Relaxed point defects in Ca6CrFeN6 (R3)

Each is one defect in a periodic cell, named by the atoms that it adds and removes. Nearby atoms may have rearranged, and its site needn't be the most stable one. Unless it was free, the lattice is the bulk crystal's, which may come from another functional.

One interstitial He atom (Ca24Cr4Fe4HeN24, net moment 8 μB), relaxed in r2SCAN with the lattice free:
57
Lattice="4.5533 7.8866 0.0006 4.5536 -7.8868 -0.001 0.0002 21.0299 -12.1204" pbc="T T T"
Ca 3.055 21.848 -12.068
Ca 6.863 23.219 -12.067
Ca 3.771 25.831 -12.068
Cr 4.563 13.117 -10.985
N 7.329 16.141 -10.778
N 1.245 17.096 -10.78
N 5.115 21.887 -10.778
N 4.011 14.741 -10.415
N 7.985 19.713 -10.417
N 1.693 20.67 -10.417
Fe 4.563 23.633 -10.239
Ca 5.371 10.882 -9.12
Ca 2.224 13.536 -9.118
Ca 6.095 14.935 -9.118
Ca 3.062 16.593 -9.036
Ca 6.857 17.967 -9.036
Ca 3.77 20.568 -9.036
Cr 4.563 7.86 -7.96
N 7.322 10.883 -7.739
N 1.248 11.846 -7.738
N 5.118 16.624 -7.738
He 4.572 13.091 -7.58
N 4.01 9.492 -7.4
N 7.979 14.452 -7.399
N 1.699 15.411 -7.398
Fe 4.563 18.376 -7.202
Ca 5.368 5.646 -6.08
Ca 2.241 8.271 -6.08
Ca 6.078 9.666 -6.081
Ca 3.044 11.326 -5.998
Ca 6.874 12.7 -5.999
Ca 3.769 15.331 -5.998
Cr 4.563 2.603 -4.92
N 7.332 5.623 -4.719
N 1.24 6.582 -4.719
N 5.116 11.378 -4.717
N 4.012 4.232 -4.357
N 7.98 9.199 -4.356
N 1.695 10.153 -4.355
Fe 4.562 13.119 -4.173
Ca 5.369 0.381 -3.049
Ca 2.235 3.016 -3.049
Ca 6.084 4.412 -3.049
Ca 3.058 6.077 -2.976
Ca 6.86 7.45 -2.976
Ca 3.77 10.056 -2.975
Cr 4.563 -2.655 -1.898
N 7.328 0.365 -1.681
N 1.241 1.328 -1.68
N 5.119 6.118 -1.681
N 4.009 -1.029 -1.334
N 7.985 3.939 -1.334
N 1.694 4.899 -1.333
Fe 4.563 7.861 -1.143
Ca 5.368 -4.873 -0.021
Ca 2.24 -2.242 -0.022
Ca 6.081 -0.849 -0.021
